Relaxed point defects in Na2Ti4O9 (C2/m)

Each is one defect in a periodic cell, named by the atoms that it adds and removes. Nearby atoms may have rearranged, and its site needn't be the most stable one. Unless it was free, the lattice is the bulk crystal's, which may come from another functional.

One interstitial He atom (HeNa12O54Ti24), relaxed in r2SCAN with the lattice free:
91
Lattice="0 -7.5149 0 -0.3061 0 -9.1866 16.1459 5.6362 9.1779" pbc="T T T"
O 0.807 -3.77 -6.711
O 0.807 0.012 -6.711
O 2.797 -5.636 -5.824
O 2.786 -1.879 -5.811
Ti 2.257 -3.76 -5.646
Ti 2.257 0.002 -5.646
Ti 4.713 -5.636 -4.941
Ti 4.709 -1.879 -4.939
O 4.27 -3.758 -4.807
O 4.271 0.001 -4.807
He -0.143 -1.879 -4.598
O 6.297 -1.879 -4.031
O 6.3 1.879 -4.032
O 1.772 -3.789 -3.895
O 1.772 0.031 -3.895
Na 8.607 -1.88 -3.412
Na 8.608 1.88 -3.411
O 3.75 -5.636 -3.031
O 3.737 -1.879 -3.04
Ti 3.333 -3.759 -2.736
Ti 3.334 0.001 -2.737
Na 0.531 -5.636 -2.624
O 10.217 -3.757 -2.536
O 10.213 0 -2.533
Na 0.553 -1.878 -2.349
O 5.272 -3.757 -2.11
Ti 5.804 -1.879 -2.074
O 5.272 -0.001 -2.11
Ti 5.803 1.879 -2.075
O 12.209 -1.878 -1.584
O 12.209 1.878 -1.584
O 7.405 -1.879 -1.437
O 7.405 1.879 -1.437
O 2.404 -3.744 -1.252
O 2.404 -0.014 -1.252
Ti 11.741 0 -1.331
Ti 11.742 3.757 -1.33
O 13.691 0 -0.678
O 13.683 3.757 -0.7
Ti 14.119 -1.878 -0.579
Ti 14.118 1.878 -0.579
O 5.023 -5.636 -0.172
O 5.023 -1.879 -0.172
Na 9.277 -1.878 -0.16
Na 9.277 1.878 -0.16
O 0.009 -3.69 -0.003
O 0.009 -0.068 -0.003
Na 6.581 -3.758 0.144
Na 6.581 0.001 0.144
O 10.835 0 0.158
O 10.835 3.757 0.157
Ti 1.74 -3.759 0.565
Ti 1.74 0.001 0.565
O 2.167 -5.636 0.663
O 2.175 -1.879 0.685
O 13.453 -1.893 1.238
O 13.453 1.893 1.238
Ti 4.117 -5.636 1.316
Ti 4.116 -1.879 1.315
O 8.452 -3.757 1.421
O 8.453 -0.001 1.421
O 3.649 -3.758 1.569
O 3.649 0.001 1.569
Ti 10.054 -3.757 2.059
O 10.586 -1.88 2.095
Ti 10.055 0 2.06
O 10.585 1.88 2.095
Na 15.302 3.758 2.33
O 5.641 -1.879 2.521
O 5.645 1.879 2.519
Na 15.327 0 2.612
Ti 12.524 -1.877 2.722
Ti 12.524 1.877 2.722
O 12.107 0 3.017
O 12.12 3.757 3.025
Na 7.251 -3.756 3.396
Na 7.251 -0.001 3.396
O 14.085 -1.847 3.88
O 14.085 1.847 3.88
O 9.561 -3.757 4.016
O 9.558 -0.001 4.017
O 11.587 -1.878 4.793
O 11.587 1.878 4.793
Ti 11.145 0 4.927
Ti 11.149 3.757 4.925
Ti 13.601 -1.877 5.632
Ti 13.601 1.877 5.632
O 13.061 0 5.81
O 13.072 3.757 5.796
O 15.051 -1.866 6.696
O 15.051 1.866 6.696
